Relaxed structures: Ba3SeO6

In Ba3SeO6, a fraction x of the Ba atoms was replaced by Ca. Every composition used one cell of 10 atoms with 3 of these sites, and the atoms and the lattice relaxed.

Ba3SeO6 (R-3), relaxed in LDA (VASP):
{"group": "R-3", "cell": {"a": 6.052, "c": 14.309}, "sites": [["Ba", "3a", 0, 0, 0], ["Ba", "6c", 0, 0, 0.2533], ["O", "18f", 0.0574, 0.4762, 0.2398], ["Se", "3b", 0, 0, 0.5]]}

Ba3SeO6 (R-3), relaxed in PBE0 (our DFT code):
{"group": "R-3", "cell": {"a": 6.116, "c": 14.526}, "sites": [["Ba", "3a", 0, 0, 0], ["Ba", "6c", 0, 0, 0.2539], ["O", "18f", 0.0612, 0.4809, 0.2384], ["Se", "3b", 0, 0, 0.5]]}

BaCa2SeO6 (R-3), relaxed in PBEsol (our DFT code):
{"group": "R-3", "cell": {"a": 5.953, "c": 13.746}, "sites": [["Ba", "3a", 0, 0, 0], ["Ca", "6c", 0, 0, 0.2801], ["O", "18f", 0.0024, 0.7535, 0.4218], ["Se", "3b", 0, 0, 0.5]]}

BaCa2SeO6 (R-3), relaxed in PBE0 (our DFT code):
{"group": "R-3", "cell": {"a": 5.961, "c": 13.782}, "sites": [["Ba", "3a", 0, 0, 0], ["Ca", "6c", 0, 0, 0.2804], ["O", "18f", 0.0044, 0.7573, 0.423], ["Se", "3b", 0, 0, 0.5]]}

Ca3SeO6 (R-3), relaxed in HSE06 (our DFT code):
{"group": "R-3", "cell": {"a": 5.634, "c": 13.252}, "sites": [["Ca", "3a", 0, 0, 0], ["Ca", "6c", 0, 0, 0.2641], ["O", "18f", 0.0523, 0.2809, 0.5784], ["Se", "3b", 0, 0, 0.5]]}

Ca3SeO6 (R-3), relaxed in r2SCAN+rVV10 (our DFT code):
{"group": "R-3", "cell": {"a": 5.625, "c": 13.189}, "sites": [["Ca", "3a", 0, 0, 0], ["Ca", "6c", 0, 0, 0.2621], ["O", "18f", 0.0496, 0.4375, 0.2456], ["Se", "3b", 0, 0, 0.5]]}

Ca3SeO6 (R-3), relaxed in PBE0 (our DFT code):
{"group": "R-3", "cell": {"a": 5.632, "c": 13.247}, "sites": [["Ca", "3a", 0, 0, 0], ["Ca", "6c", 0, 0, 0.2639], ["O", "18f", 0.0523, 0.4382, 0.2451], ["Se", "3b", 0, 0, 0.5]]}
